Relaxed structures: Pm-3m TmAu(111) on Fm-3m Au(111)

1 cell of TmAu(111) on 3 of Au(111), with [1-10] along [1-21]; the film is strained by +1.5% and +1.5% in the plane and −1.1% along its normal. The learned potential PET-MAD placed the film on the substrate, for up to three pairs of terminations. DFT then relaxed up to 6 Å on each side of the interface, with the rest of the substrate held and the rest of the film rigid, and the same atoms of each slab alone.

The interface (21 Au and 6 Tm atoms), relaxed in r2SCAN+rVV10:
27
Lattice="0 5.0357 0 -4.361 -2.5178 0 0 0 38.4" pbc="T T F"
Au -4.359 -0.842 7.616
Au -2.906 1.676 7.616
Au -1.452 4.194 7.616
Au -2.907 -0.004 10.044
Au -1.454 2.514 10.044
Au 0 5.032 10.044
Au -2.907 -1.679 12.415
Au -1.454 0.839 12.415
Au 0 3.357 12.415
Au -2.921 1.779 14.748
Au -1.385 4.135 14.736
Au -0.105 1.615 14.963
Au -2.767 0.142 16.851
Au -0.39 1.064 18.003
Au -1.836 3.569 18.86
Tm -3.335 1.129 19.405
Au -0.459 1.172 20.85
Tm -1.892 3.654 21.66
Au -3.351 1.11 22.441
Tm -0.438 1.165 23.681
Au -1.895 3.682 24.62
Tm -3.345 1.168 25.524
Au -0.434 1.171 26.794
Tm -1.891 3.687 27.596
Au -3.347 1.167 28.537
Tm -0.436 1.171 29.791
Au -1.891 3.688 30.42

The strained slab of Pm-3m TmAu(111) alone (6 Au and 6 Tm atoms), relaxed in r2SCAN+rVV10:
12
Lattice="0 5.0357 0 -4.361 -2.5178 0 0 0 24" pbc="T T F"
Tm -3.376 1.105 6.81
Au -0.464 1.111 7.643
Tm -1.919 3.625 8.701
Au -3.37 1.111 9.647
Tm -0.454 1.126 10.687
Au -1.901 3.655 11.672
Tm -3.349 1.144 12.604
Au -0.439 1.148 13.873
Tm -1.896 3.664 14.676
Au -3.352 1.144 15.616
Tm -0.441 1.147 16.87
Au -1.896 3.664 17.5

The interface (21 Au and 6 Tm atoms), relaxed in r2SCAN+rVV10:
27
Lattice="0 5.0357 0 -4.361 -2.5178 0 0 0 35.84" pbc="T T F"
Au -4.359 -0.842 6.503
Au -2.906 1.676 6.503
Au -1.452 4.194 6.503
Au -2.907 -0.004 8.931
Au -1.454 2.514 8.931
Au 0 5.032 8.931
Au -2.907 -1.679 11.302
Au -1.454 0.839 11.302
Au 0 3.357 11.302
Au -2.893 1.67 13.673
Au 0 1.671 13.663
Au -1.445 4.196 13.668
Au -2.977 -0.041 16.089
Au -4.291 2.468 16.084
Au -1.442 2.593 16.102
Au -1.448 0.823 18.255
Tm -2.898 3.338 18.681
Au -4.343 0.83 20.052
Tm -1.439 0.823 20.985
Au -2.889 3.345 21.93
Tm -4.344 0.831 22.98
Au -1.434 0.833 23.857
Tm -2.886 3.353 24.949
Au -4.344 0.837 26.093
Tm -1.438 0.839 27.014
Au -2.893 3.359 28.021
Tm -4.349 0.845 29.015

The strained slab of Pm-3m TmAu(111) alone (6 Au and 6 Tm atoms), relaxed in r2SCAN+rVV10:
12
Lattice="0 5.0357 0 -4.361 -2.5178 0 0 0 25.6" pbc="T T F"
Au -1.437 0.811 7.577
Tm -2.895 3.32 8.164
Au -4.353 0.796 9.293
Tm -1.445 0.797 10.272
Au -2.9 3.314 11.126
Tm -4.35 0.8 12.282
Au -1.435 0.813 13.146
Tm -2.887 3.333 14.238
Au -4.345 0.817 15.382
Tm -1.439 0.818 16.303
Au -2.894 3.338 17.31
Tm -4.349 0.824 18.303
